Relaxed structures: I4/mcm BaTe2(112) on I-42d CuInSe2(110)

2 cells of BaTe2(112) on 3 of CuInSe2(110), with [11-1] along [1-11]; the film is strained by +4.8% and −1.6% in the plane and −1.1% along its normal. The learned potential PET-MAD placed the film on the substrate, for up to three pairs of terminations. DFT then relaxed up to 6 Å on each side of the interface, with the rest of the substrate held and the rest of the film rigid, and the same atoms of each slab alone.

The interface (28 Ba, 33 Cu, 33 In, 66 Se and 56 Te atoms), relaxed in r2SCAN+rVV10:
216
Lattice="7.1032 0 0 -0.067 20.0671 0 0 0 57.6" pbc="T T F"
Se 2.552 0.927 6.634
Se 0.162 7.616 6.634
Se 4.876 14.305 6.634
Se 4.715 4.078 6.801
Se 2.325 10.767 6.801
Se 7.038 17.456 6.801
Cu 2.667 3.074 7.522
In 5.195 6.515 7.505
Cu 0.277 9.763 7.522
In 2.805 13.204 7.505
Cu 4.99 16.452 7.522
In 0.415 19.893 7.505
Cu 3.309 0.126 8.743
Cu 0.919 6.815 8.743
Cu 5.632 13.504 8.743
Se 1.193 4.343 8.846
Se 5.906 11.032 8.846
Se 3.516 17.721 8.846
In 5.916 3.265 8.948
In 3.526 9.954 8.948
In 1.136 16.643 8.948
Se 5.732 0.689 9.078
Se 3.342 7.378 9.078
Se 0.952 14.067 9.078
Se 2.285 0.762 10.847
Se 6.998 7.451 10.847
Se 4.608 14.14 10.847
In 2.359 3.377 10.97
Cu 4.705 6.684 10.954
In -0.031 10.066 10.97
Cu 2.314 13.372 10.954
In 4.682 16.756 10.97
Cu 7.028 20.061 10.954
Se 4.801 4.273 11.104
Se 2.411 10.962 11.104
Se 0.021 17.651 11.104
Se 5.988 0.937 12.895
Se 3.598 7.626 12.895
Se 1.207 14.315 12.895
In 3.552 0 13.018
Cu 5.908 3.345 13.018
In 1.161 6.689 13.018
Cu 3.518 10.034 13.018
In 5.875 13.378 13.018
Cu 1.128 16.723 13.018
Se 1.099 4.08 13.142
Se 5.812 10.769 13.142
Se 3.422 17.458 13.142
Se 4.65 4.08 14.94
Se 2.26 10.769 14.94
Se 6.973 17.458 14.94
In 0 0 15.064
Cu 2.357 3.345 15.064
In 4.713 6.689 15.064
Cu -0.034 10.034 15.064
In 2.323 13.378 15.064
Cu 4.68 16.723 15.064
Se 2.436 0.937 15.188
Se 0.046 7.626 15.188
Se 4.759 14.315 15.188
Se 1.241 4.282 16.986
Se 5.954 10.971 16.986
Se 3.564 17.66 16.986
Cu 3.552 0 17.11
In 5.908 3.345 17.11
Cu 1.161 6.689 17.11
In 3.518 10.034 17.11
Cu 5.875 13.378 17.11
In 1.128 16.723 17.11
Se 5.845 0.735 17.233
Se 3.455 7.424 17.233
Se 1.065 14.113 17.233
Se 2.294 0.735 19.032
Se 7.007 7.424 19.032
Se 4.617 14.113 19.032
Cu 0 0 19.155
In 2.357 3.345 19.155
Cu 4.713 6.689 19.155
In -0.034 10.034 19.155
Cu 2.323 13.378 19.155
In 4.68 16.723 19.155
Se 4.793 4.282 19.279
Se 2.403 10.971 19.279
Se 0.012 17.66 19.279
Se 5.988 0.937 21.077
Se 3.598 7.626 21.077
Se 1.207 14.315 21.077
In 3.552 0 21.201
Cu 5.908 3.345 21.201
In 1.161 6.689 21.201
Cu 3.518 10.034 21.201
In 5.875 13.378 21.201
Cu 1.128 16.723 21.201
Se 1.099 4.08 21.325
Se 5.812 10.769 21.325
Se 3.422 17.458 21.325
Se 4.543 4.107 23.059
Se 2.248 10.742 23.137
Se 7.042 17.511 23.11
Cu 7.057 10.008 23.237
In 2.314 13.348 23.215
Cu 4.749 16.77 23.217
In 0.013 0.053 23.272
Cu 2.258 3.338 23.309
In 4.727 6.723 23.285
Se 4.718 14.352 23.313
Se 2.472 0.932 23.402
Se 0.091 7.618 23.38
Se 0.974 4.361 25.071
Se 5.887 10.956 25.119
Cu 5.723 13.331 25.218
In 1.369 16.776 25.164
Se 3.795 17.697 25.229
Cu 3.602 0.034 25.337
In 5.66 3.313 25.263
Cu 1.255 6.786 25.307
In 3.452 10.022 25.346
Se 0.919 14.192 25.26
Se 5.911 0.731 25.492
Se 3.606 7.428 25.561
Cu 2.6 13.319 26.579
In 1.965 3.234 27.139
In 6.933 9.93 27.25
Se 4.701 14.007 27.243
In 5.092 16.547 27.223
Se 2.463 0.74 27.321
Se 4.388 4.316 27.283
Cu 5.129 6.759 27.394
Se 0.352 7.442 27.389
Se 2.245 11.109 27.446
Se 0.362 17.624 27.376
Cu 0.103 20.03 27.364
Te 6.279 0.727 29.706
Te 0.329 3.346 29.745
Te 4.688 6.765 29.925
Te 5.838 10.442 29.892
Ba 2.267 9.056 30.021
Te 4.721 16.988 30.028
Ba 2.157 19.15 30.007
Ba 3.195 13.732 30.065
Te 6.721 13.077 30.268
Ba 3.923 3.401 30.352
Te 0.128 16.486 31.142
Te 0.053 6.663 31.188
Te 2.021 1.489 32.613
Te 1.965 11.672 32.571
Te 2.996 15.228 33.419
Ba 6.526 19.091 33.423
Ba 6.946 4.146 33.516
Te 3.269 5.196 33.494
Te 3.027 7.989 33.474
Ba 6.549 9.14 33.453
Te 2.973 18.031 33.491
Ba 6.646 14.071 33.564
Te 4.212 1.551 34.355
Te 4.178 11.585 34.355
Te 6.028 6.573 35.917
Te 5.994 16.606 35.917
Te 0.034 0.17 36.794
Te 0.03 2.937 36.8
Ba 3.576 4.061 36.795
Ba 3.559 9.08 36.801
Te 0 10.203 36.794
Te -0.004 12.971 36.8
Ba 3.542 14.094 36.795
Ba 3.525 19.113 36.801
Te 1.105 6.568 37.678
Te 1.072 16.602 37.678
Te 2.955 1.556 39.24
Te 2.922 11.589 39.24
Ba 0.486 4.063 40.124
Te 4.031 5.186 40.117
Te 4.027 7.954 40.124
Ba 0.47 9.078 40.118
Ba 0.453 14.096 40.124
Te 3.998 15.22 40.117
Te 3.993 17.988 40.124
Ba 0.436 19.111 40.118
Te 5.136 1.551 41.001
Te 5.103 11.585 41.001
Te 6.952 6.573 42.564
Te 6.919 16.606 42.564
Te 0.959 0.17 43.44
Te 0.954 2.937 43.447
Ba 4.501 4.061 43.441
Ba 4.483 9.08 43.447
Te 0.925 10.203 43.44
Te 0.921 12.971 43.447
Ba 4.467 14.094 43.441
Ba 4.45 19.113 43.447
Te 2.03 6.568 44.324
Te 1.997 16.602 44.324
Te 3.88 1.556 45.887
Te 3.846 11.589 45.887
Te 4.948 5.177 46.742
Te 4.914 15.21 46.742
Ba 1.388 4.056 46.787
Te 4.95 7.956 46.75
Ba 1.376 9.086 46.781
Ba 1.354 14.09 46.787
Te 4.917 17.989 46.75
Ba 1.343 19.12 46.781
Te 6.024 1.548 47.692
Te 5.991 11.582 47.692
Te 0.74 6.576 49.271
Te 0.706 16.609 49.271
Ba 5.244 4.099 49.975
Ba 5.236 9.036 49.98
Ba 5.211 14.132 49.975
Ba 5.202 19.07 49.98
Te 1.772 0.154 50.142
Te 1.768 2.954 50.149
Te 1.739 10.187 50.142
Te 1.735 12.988 50.149
Te 2.958 6.563 50.949
Te 2.925 16.596 50.949

The strained slab of I4/mcm BaTe2(112) alone (28 Ba and 56 Te atoms), relaxed in r2SCAN+rVV10:
84
Lattice="7.1032 0 0 -0.067 20.0671 0 0 0 35.84" pbc="T T F"
Te 5.092 6.598 7.16
Te 5.05 16.633 7.17
Te 6.279 0.151 7.892
Te 6.364 2.954 7.941
Te 6.264 10.188 7.898
Te 6.314 12.992 7.934
Ba 2.869 4.074 8.049
Ba 2.812 9.083 8.053
Ba 2.82 14.109 8.05
Ba 2.761 19.117 8.055
Te 0.274 6.562 8.772
Te 0.235 16.597 8.779
Te 2.068 1.583 10.363
Te 2.036 11.609 10.363
Ba 6.7 4.075 11.246
Ba 6.68 9.08 11.225
Ba 6.663 14.106 11.245
Ba 6.642 19.117 11.223
Te 3.134 5.19 11.291
Te 3.139 7.979 11.3
Te 3.097 15.224 11.293
Te 3.101 18.013 11.301
Te 4.231 1.554 12.151
Te 4.197 11.588 12.151
Te 6.047 6.576 13.713
Te 6.013 16.609 13.713
Te 0.053 0.173 14.59
Te 0.049 2.941 14.597
Ba 3.595 4.064 14.591
Ba 3.578 9.083 14.597
Te 0.019 10.206 14.59
Te 0.015 12.974 14.597
Ba 3.561 14.098 14.591
Ba 3.544 19.116 14.597
Te 1.124 6.571 15.474
Te 1.091 16.605 15.474
Te 2.974 1.559 17.037
Te 2.941 11.593 17.037
Ba 0.505 4.066 17.921
Te 4.05 5.19 17.913
Te 4.046 7.957 17.92
Ba 0.489 9.081 17.914
Ba 0.472 14.1 17.921
Te 4.017 15.223 17.913
Te 4.012 17.991 17.92
Ba 0.456 19.114 17.914
Te 5.155 1.554 18.797
Te 5.122 11.588 18.797
Te 6.971 6.576 20.36
Te 6.938 16.609 20.36
Te 0.978 0.173 21.236
Te 0.973 2.941 21.243
Ba 4.52 4.064 21.237
Ba 4.502 9.083 21.244
Te 0.944 10.206 21.236
Te 0.94 12.974 21.243
Ba 4.486 14.098 21.237
Ba 4.469 19.116 21.244
Te 2.049 6.571 22.12
Te 2.016 16.605 22.12
Te 3.899 1.559 23.683
Te 3.865 11.593 23.683
Te 4.967 5.18 24.538
Te 4.969 7.959 24.546
Te 4.933 15.214 24.538
Te 4.936 17.992 24.546
Ba 1.407 4.06 24.584
Ba 1.395 9.089 24.577
Ba 1.373 14.093 24.584
Ba 1.362 19.123 24.577
Te 6.043 1.552 25.488
Te 6.01 11.585 25.488
Te 0.759 6.579 27.067
Te 0.725 16.613 27.067
Ba 5.263 4.102 27.771
Ba 5.255 9.04 27.776
Ba 5.23 14.136 27.771
Ba 5.221 19.073 27.776
Te 1.791 0.157 27.938
Te 1.788 2.957 27.946
Te 1.758 10.191 27.938
Te 1.754 12.991 27.946
Te 2.977 6.566 28.745
Te 2.944 16.6 28.745
